Relaxed point defects in CdGa4Sb4S (R3m)

Each is one defect in a periodic cell, named by the atoms that it adds and removes. Nearby atoms may have rearranged, and its site needn't be the most stable one. Unless it was free, the lattice is the bulk crystal's, which may come from another functional.

Sn in place of one Sb atom (Cd16Ga64S16Sb63Sn, charge -1), relaxed in r2SCAN:
160
Lattice="-17.2363 0 0 -8.6181 -14.927 0 -8.6181 4.9757 17.5391" pbc="T T T"
Cd -23.697 -11.204 -0.001
Cd -19.381 -11.198 0.003
Cd -15.097 -11.199 0.003
Cd -10.783 -11.207 -0.001
Cd -17.236 -7.493 0.004
Cd -19.384 -3.751 -0.001
Cd -15.084 -3.748 0
Cd -12.926 -0.003 -0.001
Cd -4.312 -0.01 0
S -17.239 -12.473 0.88
S -21.544 -12.445 0.911
S -12.935 -12.45 0.91
S -8.621 -12.448 0.908
S -19.413 -8.708 0.881
S -15.06 -8.708 0.882
S -10.77 -8.718 0.91
S -6.47 -8.716 0.908
S -17.234 -4.996 0.912
S -12.923 -4.983 0.91
S -8.619 -4.985 0.912
S -4.311 -4.984 0.91
S -15.082 -1.255 0.907
S -10.776 -1.257 0.908
S -6.464 -1.26 0.909
S -2.154 -1.259 0.908
Ga -25.858 -12.457 3.231
Ga -21.535 -12.446 3.237
Ga -17.243 -12.394 3.219
Ga -12.946 -12.449 3.236
Ga -19.344 -8.755 3.221
Ga -15.13 -8.753 3.221
Ga -23.703 -8.729 3.231
Ga -10.772 -8.73 3.233
Ga -21.536 -4.988 3.235
Ga -17.233 -5.011 3.238
Ga -12.932 -4.984 3.233
Ga -8.616 -4.986 3.234
Ga -19.389 -1.26 3.23
Ga -15.087 -1.259 3.23
Ga -10.781 -1.252 3.231
Ga -6.458 -1.251 3.234
Sb -23.697 -13.697 4.101
Sb -19.377 -13.7 4.094
Sb -15.104 -13.698 4.094
Sb -10.781 -13.696 4.1
Sb -21.543 -9.95 4.094
Sn -17.235 -9.965 4.098
Sb -12.931 -9.952 4.093
Sb -8.619 -9.969 4.107
Sb -19.399 -6.252 4.091
Sb -15.066 -6.251 4.094
Sb -10.771 -6.234 4.101
Sb -6.461 -6.236 4.102
Sb -17.237 -2.514 4.101
Sb -12.928 -2.5 4.106
Sb -8.619 -2.497 4.104
Sb -4.309 -2.503 4.105
Ga -17.238 -9.96 6.701
Ga -25.854 -9.96 6.766
Ga -21.538 -9.964 6.754
Ga -12.938 -9.964 6.754
Ga -23.696 -6.23 6.761
Ga -19.378 -6.236 6.751
Ga -15.091 -6.237 6.754
Ga -10.773 -6.23 6.76
Ga -21.543 -2.496 6.764
Ga -17.237 -2.5 6.759
Ga -12.928 -2.496 6.765
Ga -8.621 -2.493 6.762
Ga -19.395 1.236 6.758
Ga -15.082 1.237 6.758
Ga -10.778 1.251 6.752
Ga -6.466 1.251 6.753
Sb -28.013 -11.203 7.649
Sb -21.54 -7.474 7.647
Sb -12.928 -7.474 7.648
Sb -19.389 -3.749 7.65
Sb -15.082 -3.748 7.649
Sb -21.552 -0.006 7.648
Sb -17.237 -0.01 7.642
Sb -12.926 -0.006 7.648
Sb -8.622 -0.003 7.643
Sb -23.696 -11.203 7.651
Sb -19.379 -11.194 7.66
Sb -15.096 -11.193 7.661
Sb -25.852 -7.471 7.652
Sb -17.234 -7.489 7.662
Sb -23.701 -3.741 7.651
Sb -10.772 -3.743 7.652
Ga -28.01 -11.203 10.309
Ga -23.7 -11.202 10.311
Ga -19.395 -11.204 10.311
Ga -15.076 -11.203 10.312
Ga -25.853 -7.47 10.312
Ga -21.544 -7.471 10.305
Ga -17.234 -7.462 10.313
Ga -12.926 -7.47 10.307
Ga -23.701 -3.739 10.311
Ga -19.392 -3.739 10.309
Ga -15.082 -3.74 10.307
Ga -10.773 -3.739 10.312
Ga -21.547 -0.005 10.308
Ga -17.236 -0.007 10.299
Ga -12.927 -0.004 10.309
Ga -8.619 -0.005 10.303
Sb -28.006 -8.715 11.2
Sb -23.697 -8.715 11.2
Sb -19.388 -8.714 11.202
Sb -15.079 -8.713 11.203
Sb -25.854 -4.984 11.201
Sb -21.545 -4.985 11.198
Sb -17.236 -4.979 11.205
Sb -12.926 -4.984 11.199
Sb -23.701 -1.251 11.198
Sb -19.389 -1.25 11.193
Sb -15.081 -1.251 11.194
Sb -10.772 -1.251 11.198
Sb -21.543 2.479 11.206
Sb -17.235 2.478 11.194
Sb -12.928 2.48 11.206
Sb -8.617 2.48 11.201
Ga -28.007 -8.713 13.86
Ga -23.699 -8.713 13.859
Ga -19.391 -8.713 13.86
Ga -15.081 -8.714 13.86
Ga -25.855 -4.982 13.859
Ga -21.546 -4.981 13.857
Ga -17.237 -4.979 13.862
Ga -12.926 -4.981 13.858
Ga -23.701 -1.251 13.858
Ga -19.39 -1.25 13.852
Ga -15.082 -1.25 13.853
Ga -10.772 -1.252 13.858
Ga -21.544 2.481 13.862
Ga -17.235 2.482 13.853
Ga -12.928 2.479 13.863
Ga -8.617 2.482 13.859
Sb -25.851 -9.963 14.747
Sb -21.54 -2.493 14.745
Sb -12.93 -2.493 14.746
Sb -30.161 -9.958 14.755
Sb -21.543 -9.96 14.755
Sb -17.234 -9.958 14.754
Sb -28.009 -6.227 14.753
Sb -23.698 -6.227 14.752
Sb -19.39 -6.226 14.753
Sb -15.08 -6.226 14.753
Sb -25.853 -2.495 14.754
Sb -17.235 -2.492 14.752
Sb -23.698 1.236 14.754
Sb -19.386 1.236 14.751
Sb -15.083 1.235 14.753
Sb -10.77 1.235 14.753
Cd -21.541 -2.494 17.53
Cd -17.239 -2.496 17.536
Cd -12.933 -2.495 17.53
Cd -19.39 1.235 17.535
Cd -15.081 1.232 17.537
Cd -25.855 4.966 17.536
Cd -17.237 4.959 17.531

One interstitial H atom (Cd7Ga28HS7Sb28, charge +1), loosely relaxed in r2SCAN+rVV10:
71
Lattice="-8.5777 -7.4285 0 2.1444 -11.1427 0 0 -2.4762 17.4599" pbc="T T T"
Cd -4.297 -14.873 0.041
Cd -2.143 -11.136 0.008
Cd 0.008 -7.451 0.039
Cd -4.285 -7.426 0.007
Cd -2.154 -3.702 0.003
Cd -0.004 -0.01 0.01
Cd -6.436 -11.191 0.078
S -6.431 -16.104 0.897
S -4.285 -12.393 0.89
S -0.004 -12.377 0.889
S -6.429 -8.676 0.877
S -2.147 -8.671 0.892
S -4.283 -4.953 0.89
S -0.011 -4.966 0.879
Ga -6.444 -16.082 3.216
Ga -4.302 -12.37 3.212
Ga -0.019 -12.361 3.205
Ga -2.158 -8.658 3.209
Ga -6.444 -8.648 3.196
Ga -4.297 -4.936 3.206
Ga -0.013 -4.942 3.2
Sb -0.004 -2.473 4.05
Sb -6.438 -13.617 4.075
Sb -2.147 -13.617 4.074
Sb -4.295 -9.903 4.065
Sb -0.002 -9.9 4.077
Sb -6.432 -6.186 4.07
Sb -2.145 -6.191 4.07
Ga -4.296 -17.32 6.718
Ga -6.439 -13.601 6.725
Ga -2.15 -13.601 6.723
Ga -4.298 -9.887 6.711
Ga -0.008 -9.89 6.723
Ga -2.152 -6.171 6.721
Ga -0.008 -2.475 6.693
Sb -6.432 -18.584 7.574
Sb -4.285 -14.854 7.605
Sb -6.43 -11.134 7.6
Sb -2.144 -11.134 7.602
Sb -4.285 -7.425 7.599
Sb 0.004 -7.421 7.606
Sb -2.14 -3.706 7.603
Ga -6.439 -18.598 10.209
Ga -6.43 -11.109 10.246
Ga -2.141 -11.133 10.246
Ga -4.295 -7.418 10.241
Ga -2.141 -3.694 10.249
Ga -4.269 -14.846 10.253
Ga -0.017 -7.412 10.255
Sb -6.423 -16.122 11.063
Sb -2.123 -16.099 11.12
Sb -4.283 -12.374 11.118
Sb 0.007 -12.376 11.142
Sb -6.424 -8.653 11.142
Sb -2.143 -8.664 11.12
Sb 0.021 -4.939 11.12
Ga -6.429 -16.501 13.658
Ga -4.187 -12.259 13.745
Ga -2.141 -8.557 13.75
Ga -0.079 -4.791 13.747
Ga -2.122 -16.044 13.75
Ga -0.044 -12.328 13.789
Ga -6.414 -8.634 13.787
H -6.5 -14.746 13.919
Sb -4.208 -17.322 14.722
Sb -2.142 -13.611 14.695
Sb -0.069 -9.88 14.722
Sb -4.238 -9.827 14.69
Sb -2.124 -6.127 14.69
Sb -0.008 -2.369 14.699
Sb -6.419 -13.227 14.76

One interstitial H atom (Cd7Ga28HS7Sb28, charge -1), loosely relaxed in r2SCAN+rVV10:
71
Lattice="-8.5777 -7.4285 0 2.1444 -11.1427 0 0 -2.4762 17.4599" pbc="T T T"
Cd -4.135 -14.903 0.008
Cd -2.164 -11.184 0.009
Cd -6.363 -11.137 0.023
Cd -4.312 -7.434 0.025
Cd -2.099 -3.675 0.017
Cd 0.004 -7.432 0.223
S -6.218 -16.218 0.745
S -4.266 -12.439 0.923
S 0.008 -12.365 0.919
S -2.254 -8.757 0.905
S -6.402 -8.701 0.942
S -4.183 -4.976 0.936
S 0.048 -4.821 0.903
H 0.262 -7.595 2.196
Ga -6.983 -15.783 2.874
Ga -4.272 -12.36 3.239
Ga -0.014 -12.398 3.236
Ga -2.193 -8.688 3.217
Ga 0.018 -4.891 3.214
Ga -6.463 -8.546 3.269
Ga -4.346 -5.014 3.267
Sb -4.502 -17.186 3.992
Sb -2.139 -13.656 4.097
Sb -6.419 -13.565 4.111
Sb -0.06 -9.951 4.106
Sb -4.342 -9.887 4.1
Sb -2.116 -6.202 4.056
Sb 0.008 -2.446 4.105
Ga -4.274 -17.332 6.624
Ga -2.141 -13.624 6.748
Ga -4.281 -9.913 6.741
Ga 0.023 -9.926 6.744
Ga -2.125 -6.201 6.704
Ga 0.002 -2.466 6.746
Ga -6.405 -13.636 6.751
Sb -6.383 -18.572 7.63
Sb -4.263 -14.901 7.642
Sb -6.418 -11.161 7.628
Sb -2.124 -11.16 7.64
Sb 0.024 -7.455 7.62
Sb -4.275 -7.436 7.598
Sb -2.122 -3.735 7.628
Ga -6.415 -18.572 10.276
Ga -4.286 -14.88 10.292
Ga -6.415 -11.153 10.274
Ga -2.127 -11.158 10.286
Ga -4.27 -7.438 10.255
Ga 0.018 -7.449 10.269
Ga -2.124 -3.714 10.281
Sb -2.112 -16.118 11.15
Sb -6.419 -16.121 11.207
Sb -4.263 -12.409 11.164
Sb 0.034 -12.392 11.188
Sb -6.405 -8.685 11.161
Sb -2.117 -8.69 11.178
Sb 0.03 -4.982 11.156
Ga -2.115 -16.105 13.789
Ga -4.262 -12.387 13.813
Ga -6.413 -8.67 13.813
Ga -2.109 -8.687 13.844
Ga 0.017 -4.97 13.804
Ga -6.436 -16.115 13.872
Ga 0.021 -12.36 13.857
Sb -4.239 -17.345 14.7
Sb -2.111 -13.65 14.698
Sb -6.396 -13.631 14.709
Sb -4.264 -9.923 14.711
Sb -2.117 -6.21 14.706
Sb 0.033 -2.51 14.689
Sb 0.02 -9.922 14.844
Cd -8.516 -10.006 17.456

One interstitial H atom (Cd7Ga28HS7Sb28, atomic moments summing to 0.5 μB), loosely relaxed in r2SCAN+rVV10:
71
Lattice="-8.5777 -7.4285 0 2.1444 -11.1427 0 0 -2.4762 17.4599" pbc="T T T"
Cd -4.294 -14.884 0.011
Cd 0.009 -7.461 -0.001
Cd -6.428 -11.191 0.103
S -6.43 -16.112 0.888
S -4.273 -12.402 0.896
S 0.001 -12.38 0.882
S -6.423 -8.664 0.903
S -2.148 -8.671 0.884
S -4.282 -4.96 0.886
S -0.012 -4.975 0.875
Ga -6.452 -16.065 3.206
Ga -4.302 -12.353 3.215
Ga -0.021 -12.345 3.198
Ga -6.446 -8.621 3.213
Ga -2.166 -8.636 3.2
Ga -4.304 -4.923 3.202
Ga -0.022 -4.928 3.192
Sb -0.009 -2.46 4.047
Sb -6.444 -13.598 4.069
Sb -2.148 -13.602 4.072
Sb -4.297 -9.884 4.068
Sb -0.011 -9.881 4.068
Sb -6.44 -6.161 4.08
Sb -2.153 -6.172 4.071
Ga -4.293 -17.324 6.721
Ga -6.438 -13.61 6.716
Ga -2.146 -13.611 6.716
Ga -4.295 -9.897 6.709
Ga -0.003 -9.9 6.712
Ga -2.151 -6.183 6.719
Ga -0.007 -2.49 6.684
Sb -6.428 -18.599 7.563
Sb -4.283 -14.856 7.605
Sb -6.428 -11.143 7.598
Sb -2.139 -11.14 7.597
Sb -4.286 -7.433 7.601
Sb 0.007 -7.431 7.6
Sb -2.138 -3.715 7.602
Ga -6.444 -18.597 10.198
Ga -6.432 -11.116 10.248
Ga -2.142 -11.14 10.244
Ga -4.298 -7.423 10.246
Ga -0.013 -7.42 10.247
Ga -2.143 -3.696 10.25
Ga -4.284 -14.852 10.252
Sb -6.429 -16.131 11.057
Sb -2.131 -16.099 11.122
Sb -4.282 -12.382 11.122
Sb 0.006 -12.377 11.146
Sb -6.432 -8.658 11.144
Sb -2.14 -8.666 11.119
Sb 0.016 -4.947 11.118
Ga -6.422 -16.384 13.669
Ga -2.139 -16.077 13.76
Ga -4.202 -12.28 13.754
Ga -0.058 -12.336 13.802
Ga -6.413 -8.66 13.798
Ga -2.12 -8.567 13.754
Ga -0.067 -4.819 13.753
H -6.45 -14.797 14.082
Sb -4.225 -17.348 14.703
Sb -2.16 -13.633 14.679
Sb -0.048 -9.879 14.694
Sb -4.218 -9.835 14.666
Sb -2.122 -6.131 14.68
Sb -0.023 -2.384 14.676
Sb -6.419 -13.06 14.879
Cd -2.144 -13.619 17.449
Cd -8.565 -9.932 17.442
Cd -4.291 -9.914 17.437
Cd -2.151 -6.19 17.448

One interstitial Ag atom (AgCd7Ga28S7Sb28, charge +1), relaxed in r2SCAN+rVV10:
71
Lattice="-8.5777 -7.4285 0 2.1444 -11.1427 0 0 -2.4762 17.4599" pbc="T T T"
Cd -4.286 -14.89 0.032
Cd -6.432 -11.175 0.034
Cd -2.141 -11.172 0.037
Cd -4.288 -7.459 0
Cd -0.001 -7.461 0.02
Cd -2.146 -3.736 0.025
Cd -0.007 -0.034 0.029
S -6.437 -16.13 0.884
S -4.284 -12.419 0.894
S -0.001 -12.413 0.893
S -6.43 -8.699 0.879
S -2.146 -8.696 0.884
S -4.285 -4.988 0.883
S 0.001 -4.983 0.884
Ga -6.446 -16.112 3.199
Ga -4.3 -12.402 3.208
Ga -0.014 -12.396 3.21
Ga -6.442 -8.681 3.194
Ga -2.161 -8.681 3.199
Ga -4.301 -4.973 3.198
Ga -0.015 -4.969 3.198
Sb -2.146 -13.653 4.063
Sb -6.439 -13.648 4.058
Sb -4.292 -9.935 4.061
Sb -0.004 -9.928 4.064
Sb -6.438 -6.218 4.059
Sb -2.147 -6.22 4.062
Sb 0.001 -2.504 4.056
Ga -4.299 -17.357 6.704
Ga -6.443 -13.643 6.701
Ga -2.165 -13.641 6.708
Ga -4.295 -9.926 6.707
Ga -0.011 -9.925 6.707
Ga -2.153 -6.23 6.705
Ga 0.002 -2.493 6.703
Sb -6.435 -18.603 7.593
Sb -4.293 -14.895 7.593
Sb -6.429 -11.18 7.588
Sb -2.142 -11.178 7.591
Sb -4.291 -7.461 7.595
Sb 0.005 -7.463 7.595
Sb -2.141 -3.753 7.559
Ga -6.418 -18.588 10.237
Ga -4.31 -14.866 10.234
Ga -6.428 -11.16 10.23
Ga -2.165 -11.162 10.233
Ga -4.291 -7.462 10.238
Ga -0.005 -7.476 10.238
Ga -2.147 -3.739 10.189
Sb -6.422 -16.132 11.124
Sb -2.171 -16.141 11.12
Sb -4.286 -12.413 11.12
Sb 0.008 -12.387 11.115
Sb -6.425 -8.705 11.117
Sb -2.141 -8.704 11.12
Sb 0.041 -5.013 11.126
Ag -2.134 -3.78 13.003
Ga -6.415 -8.717 13.75
Ga -2.244 -16.165 13.831
Ga -6.427 -16.138 13.759
Ga -4.305 -12.387 13.753
Ga -0.016 -12.331 13.822
Ga -2.171 -8.718 13.752
Ga 0.101 -5.047 13.833
Sb -4.334 -17.432 14.716
Sb -6.353 -13.706 14.719
Sb -2.186 -13.639 14.719
Sb -4.284 -9.953 14.687
Sb 0.003 -9.888 14.705
Sb -2.134 -6.275 14.709
Sb 0.042 -2.51 14.711

One interstitial Ag atom (AgCd7Ga28S7Sb28, charge -1), loosely relaxed in r2SCAN+rVV10:
71
Lattice="-8.5777 -7.4285 0 2.1444 -11.1427 0 0 -2.4762 17.4599" pbc="T T T"
Cd -2.121 -3.751 0.182
S 0.008 -12.058 0.833
S -6.458 -16.11 0.923
S -4.155 -12.368 0.874
S -6.485 -8.768 0.862
S -2.211 -8.564 0.879
S -4.612 -5.099 0.884
S 0.33 -5.138 0.886
Ag -2.144 -3.719 2.813
Ga 0.002 -12.277 3.127
Ga -6.461 -16.096 3.219
Ga -4.299 -12.335 3.163
Ga -6.434 -8.659 3.151
Ga -2.188 -8.666 3.171
Ga -4.426 -4.974 3.186
Ga 0.106 -5.025 3.184
Sb -6.349 -13.65 4.111
Sb -2.195 -13.567 4.101
Sb -4.31 -9.897 4.07
Sb -0.028 -9.861 4.098
Sb -6.504 -6.239 4.105
Sb -2.156 -6.232 4.089
Sb 0.063 -2.471 4.102
Ga -4.316 -17.357 6.746
Ga -2.153 -13.609 6.743
Ga -4.312 -9.908 6.729
Ga -0.025 -9.894 6.739
Ga -2.157 -6.21 6.727
Ga 0.012 -2.478 6.739
Ga -6.399 -13.633 6.751
Sb -6.455 -18.584 7.63
Sb -4.259 -14.899 7.643
Sb -6.431 -11.169 7.639
Sb -2.152 -11.142 7.633
Sb -4.3 -7.445 7.624
Sb 0.019 -7.431 7.62
Sb -2.137 -3.733 7.6
Ga -6.444 -18.564 10.269
Ga -4.283 -14.874 10.286
Ga -6.443 -11.135 10.281
Ga -2.143 -11.113 10.28
Ga -4.292 -7.427 10.264
Ga -0.006 -7.418 10.262
Ga -2.151 -3.711 10.25
Sb -4.277 -12.391 11.118
Sb 0.005 -12.391 11.139
Sb -6.428 -8.664 11.149
Sb -6.437 -16.1 11.157
Sb -2.122 -16.113 11.175
Sb -2.138 -8.652 11.182
Sb -0.004 -4.959 11.16
Ga -4.289 -12.363 13.75
Ga -6.44 -16.077 13.799
Ga -2.119 -16.1 13.841
Ga -0.004 -12.378 13.783
Ga -6.427 -8.643 13.794
Ga -2.145 -8.62 13.843
Ga -0.028 -4.953 13.821
Sb -4.289 -17.322 14.688
Sb -6.412 -13.604 14.661
Sb -2.149 -13.61 14.659
Sb -4.279 -9.914 14.667
Sb 0.007 -9.92 14.677
Sb 0.02 -2.474 14.663
Sb -2.129 -6.186 14.824
Cd -6.386 -20.998 17.425
Cd -6.299 -13.709 17.42
Cd -2.114 -13.458 17.413
Cd 0.018 -9.974 17.441
Cd -4.43 -9.939 17.43
Cd -4.396 -17.314 17.455

One interstitial Na atom (Cd16Ga64NaS16Sb64, charge +1), relaxed in r2SCAN+rVV10:
161
Lattice="-17.1554 0 0 -8.5777 -14.857 0 -8.5777 4.9523 17.4599" pbc="T T T"
Cd -19.315 -11.151 0.005
Cd -15.007 -11.134 0.003
Cd -10.712 -11.147 0.006
Cd -6.454 -10.814 0.01
Cd -17.152 -7.436 0.003
Cd -12.876 -7.426 0.003
Cd -15.012 -3.696 0.006
Cd -6.433 -3.713 0.004
Cd -0.28 -0.172 0.009
Cd -12.577 -0.15 0.012
S -21.492 -12.406 0.855
S -17.157 -12.37 0.903
S -12.862 -12.377 0.901
S -8.538 -12.408 0.855
S -19.301 -8.675 0.901
S -15.011 -8.666 0.907
S -10.732 -8.671 0.903
S -17.147 -4.957 0.903
S -4.303 -4.95 0.926
S -12.874 -4.948 0.901
S -8.57 -4.942 0.925
S -6.43 -1.25 0.926
S -15.01 -1.186 0.856
S -6.443 -8.496 0.963
S -10.572 -1.314 0.965
S -2.288 -1.331 0.964
Ga -25.724 -12.387 3.182
Ga -21.462 -12.387 3.181
Ga -17.156 -12.373 3.215
Ga -12.868 -12.379 3.213
Ga -19.306 -8.665 3.213
Ga -15.014 -8.662 3.217
Ga -10.73 -8.663 3.215
Ga -21.447 -4.953 3.237
Ga -17.158 -4.955 3.214
Ga -12.869 -4.945 3.213
Ga -8.588 -4.949 3.236
Ga -15.013 -1.219 3.182
Ga -6.433 -1.231 3.237
Ga -23.596 -8.639 3.285
Ga -19.32 -1.251 3.286
Ga -10.701 -1.243 3.286
Sb -23.593 -13.615 4.088
Sb -19.309 -13.602 4.081
Sb -15.014 -13.608 4.093
Sb -10.717 -13.609 4.081
Sb -21.447 -9.913 4.08
Sb -17.16 -9.897 4.089
Sb -12.871 -9.903 4.089
Sb -8.588 -9.913 4.08
Sb -19.299 -6.191 4.093
Sb -15.011 -6.184 4.089
Sb -10.733 -6.189 4.092
Sb -6.441 -6.164 4.13
Sb -17.144 -2.474 4.081
Sb -12.878 -2.466 4.081
Sb -8.558 -2.482 4.131
Sb -4.31 -2.485 4.13
Ga -25.74 -9.909 6.732
Ga -21.449 -9.91 6.732
Ga -17.16 -9.902 6.736
Ga -12.871 -9.905 6.737
Ga -19.303 -6.19 6.74
Ga -15.013 -6.19 6.737
Ga -10.725 -6.189 6.74
Ga -17.15 -2.475 6.733
Ga -12.874 -2.471 6.733
Ga -19.299 1.241 6.733
Ga -15.015 1.239 6.742
Ga -10.731 1.246 6.733
Ga -6.437 1.239 6.741
Ga -23.593 -6.181 6.771
Ga -21.454 -2.481 6.771
Ga -8.573 -2.479 6.772
Sb -27.883 -11.142 7.624
Sb -23.595 -11.141 7.621
Sb -19.303 -11.137 7.625
Sb -15.016 -11.14 7.625
Sb -25.74 -7.432 7.625
Sb -21.445 -7.432 7.623
Sb -17.156 -7.426 7.624
Sb -12.87 -7.429 7.624
Sb -19.296 -3.713 7.624
Sb -15.011 -3.714 7.625
Sb -10.731 -3.712 7.623
Sb -21.445 0.006 7.624
Sb -17.159 0.001 7.621
Sb -12.87 0.004 7.622
Sb -8.585 0.008 7.624
Sb -23.591 -3.713 7.665
Ga -15.012 -11.159 10.272
Ga -27.874 -11.148 10.271
Ga -23.589 -11.14 10.27
Ga -19.305 -11.145 10.273
Ga -25.731 -7.429 10.272
Ga -21.444 -7.429 10.27
Ga -17.167 -7.421 10.272
Ga -12.853 -7.423 10.272
Ga -23.587 -3.716 10.304
Ga -19.3 -3.713 10.271
Ga -15.009 -3.709 10.272
Ga -10.722 -3.715 10.27
Ga -21.445 -0.004 10.27
Ga -17.158 -0.001 10.27
Ga -12.865 -0.001 10.27
Ga -8.58 -0.002 10.271
Sb -15.011 -8.667 11.13
Sb -27.871 -8.671 11.154
Sb -23.586 -8.665 11.153
Sb -19.301 -8.668 11.155
Sb -25.737 -4.955 11.162
Sb -21.437 -4.955 11.162
Sb -17.154 -4.947 11.153
Sb -12.867 -4.95 11.155
Sb -23.59 -1.233 11.162
Sb -19.3 -1.238 11.153
Sb -15.011 -1.234 11.154
Sb -10.722 -1.239 11.153
Sb -21.44 2.472 11.154
Sb -17.151 2.476 11.154
Sb -12.869 2.476 11.155
Sb -8.582 2.474 11.155
Ga -27.856 -8.655 13.797
Ga -23.585 -8.662 13.797
Ga -19.318 -8.651 13.798
Ga -15.008 -8.667 13.758
Ga -25.728 -4.953 13.805
Ga -21.446 -4.95 13.806
Ga -17.178 -4.94 13.796
Ga -12.843 -4.943 13.798
Ga -23.589 -1.245 13.806
Ga -19.304 -1.24 13.797
Ga -15.009 -1.236 13.801
Ga -10.716 -1.244 13.797
Ga -21.446 2.447 13.796
Ga -8.574 2.449 13.798
Ga -17.15 2.475 13.801
Ga -12.865 2.474 13.801
Sb -29.996 -9.923 14.681
Sb -25.724 -9.905 14.69
Sb -21.445 -9.906 14.69
Sb -17.177 -9.919 14.68
Sb -27.871 -6.189 14.698
Sb -23.586 -6.19 14.694
Sb -19.303 -6.185 14.7
Sb -15.013 -6.162 14.68
Sb -25.732 -2.479 14.695
Sb -21.443 -2.475 14.694
Sb -17.156 -2.469 14.689
Sb -12.863 -2.471 14.69
Sb -23.587 1.23 14.7
Sb -19.293 1.237 14.691
Sb -15.007 1.239 14.695
Sb -10.723 1.231 14.69
Na -32.167 -8.666 16.759
Cd -25.667 -9.878 17.455
Cd -21.497 -9.888 17.454
Cd -29.982 -2.439 17.455
Cd -17.212 -2.429 17.454
Cd -27.89 1.168 17.454
Cd -19.288 1.188 17.456

One interstitial O atom (Cd7Ga28OS7Sb28, charge -2), loosely relaxed in r2SCAN+rVV10:
71
Lattice="-8.5777 -7.4285 0 2.1444 -11.1427 0 0 -2.4762 17.4599" pbc="T T T"
Cd -6.379 -18.516 0.034
Cd -4.356 -14.843 0.045
Cd -6.374 -11.162 0.039
Cd -2.162 -11.077 0.035
Cd -4.339 -7.483 0.038
Cd 0.016 -7.507 0.043
Cd -2.152 -3.7 0.101
S 0.013 -12.229 0.794
S -4.41 -5.021 0.79
S 0.108 -5.034 0.784
S -4.255 -12.381 0.947
S -6.451 -8.701 0.948
S -6.433 -16.096 0.961
S -2.167 -8.642 0.952
O -2.155 -3.692 2.385
Ga 0.001 -12.883 3.026
Ga -3.839 -4.674 3.017
Ga -0.485 -4.675 3.004
Ga -6.454 -16.094 3.334
Ga -4.469 -12.408 3.284
Ga -2.051 -8.8 3.292
Ga -6.375 -8.49 3.283
Sb -6.685 -13.57 4.007
Sb 0.067 -10.162 4.002
Sb -6.257 -6 3.999
Sb -4.298 -9.915 4.089
Sb -2.27 -13.548 4.169
Sb -2.152 -6.345 4.154
Sb 0.142 -2.402 4.152
Ga -4.285 -17.32 6.627
Ga -6.45 -13.608 6.635
Ga -0.002 -9.907 6.628
Ga -4.303 -9.895 6.736
Ga -2.187 -13.597 6.791
Ga -2.137 -6.21 6.776
Ga 0.013 -2.449 6.773
Sb -6.418 -18.542 7.614
Sb -4.32 -14.875 7.62
Sb -6.427 -11.168 7.635
Sb -2.129 -11.117 7.635
Sb 0.03 -7.457 7.617
Sb -4.304 -7.427 7.634
Sb -2.143 -3.718 7.609
Ga -6.427 -18.555 10.258
Ga -4.306 -14.861 10.261
Ga -6.437 -11.15 10.274
Ga -2.14 -11.122 10.273
Ga -4.299 -7.428 10.273
Ga 0.004 -7.437 10.26
Ga -2.147 -3.717 10.256
Sb -4.274 -12.391 11.15
Sb -6.43 -16.102 11.186
Sb -2.143 -16.103 11.166
Sb 0.016 -12.39 11.152
Sb -6.429 -8.68 11.165
Sb -2.138 -8.663 11.182
Sb 0.005 -4.971 11.167
Ga -6.447 -16.092 13.832
Ga -2.145 -16.097 13.824
Ga -4.286 -12.381 13.792
Ga 0.001 -12.383 13.807
Ga -6.43 -8.659 13.814
Ga -2.153 -8.645 13.841
Ga -0.01 -4.955 13.825
Sb -4.29 -17.336 14.72
Sb -6.414 -13.619 14.713
Sb -2.142 -13.627 14.709
Sb -4.282 -9.928 14.713
Sb -0.002 -9.926 14.719
Sb 0.02 -2.483 14.711
Sb -2.139 -6.19 14.763

One interstitial O atom (Cd7Ga28OS7Sb28), loosely relaxed in r2SCAN+rVV10:
71
Lattice="-8.5777 -7.4285 0 2.1444 -11.1427 0 0 -2.4762 17.4599" pbc="T T T"
Cd -8.55 -7.422 0
S 0.084 -4.9 0.764
S -6.413 -16.092 0.895
S -4.254 -12.37 0.897
S 0.024 -12.375 0.882
S -2.129 -8.656 0.876
S -6.395 -8.638 0.893
S -4.28 -4.935 0.9
Ga 0.106 -4.873 3.055
Ga -6.383 -16.068 3.211
Ga -4.248 -12.319 3.214
Ga 0.03 -12.346 3.194
Ga -6.409 -8.613 3.207
Ga -2.111 -8.602 3.192
Ga -4.235 -4.929 3.22
Sb -1.987 -6.1 3.915
Sb -6.391 -13.589 4.044
Sb -2.105 -13.599 4.059
Sb -4.253 -9.85 4.092
Sb 0.025 -9.877 4.051
Sb -6.38 -6.172 4.115
Sb 0.044 -2.456 4.052
O -3.649 -6.677 6.428
Ga -1.933 -6.01 6.525
Ga -6.473 -13.689 6.693
Ga -2.173 -13.649 6.697
Ga -4.412 -10.043 6.726
Ga -0.173 -9.908 6.683
Ga -0.043 -2.459 6.704
Ga -4.54 -17.366 6.751
Sb -4.302 -14.896 7.601
Sb -6.542 -11.242 7.609
Sb -2.238 -11.191 7.612
Sb 1.929 -11.159 7.613
Sb -0.045 -7.463 7.611
Sb -2.156 -3.674 7.627
Sb -4.729 -7.665 7.719
Ga -4.317 -14.842 10.248
Ga -6.479 -18.565 10.257
Ga -6.466 -11.139 10.257
Ga -2.168 -11.14 10.256
Ga -4.293 -7.397 10.316
Ga -0.021 -7.418 10.261
Ga -2.154 -3.697 10.273
Sb -6.444 -16.098 11.137
Sb -4.302 -12.379 11.137
Sb -6.456 -8.668 11.142
Sb -2.145 -8.676 11.149
Sb -2.158 -16.07 11.15
Sb -0.02 -12.383 11.166
Sb -0.013 -4.959 11.158
Ga -6.448 -16.08 13.791
Ga -2.162 -16.074 13.802
Ga -4.297 -12.356 13.782
Ga -0.017 -12.363 13.81
Ga -6.463 -8.655 13.799
Ga -2.156 -8.654 13.802
Ga -0.014 -4.939 13.807
Sb -4.295 -17.33 14.682
Sb -6.421 -13.61 14.658
Sb -2.151 -13.611 14.689
Sb -4.295 -9.897 14.674
Sb 0.001 -9.9 14.689
Sb -2.152 -6.188 14.678
Sb -0.011 -2.477 14.692
Cd -6.339 -13.565 17.414
Cd -4.261 -9.875 17.445
Cd -2.136 -6.181 17.445
Cd -4.278 -17.32 17.454
Cd -2.12 -13.61 17.457
Cd 0.027 -9.897 17.456
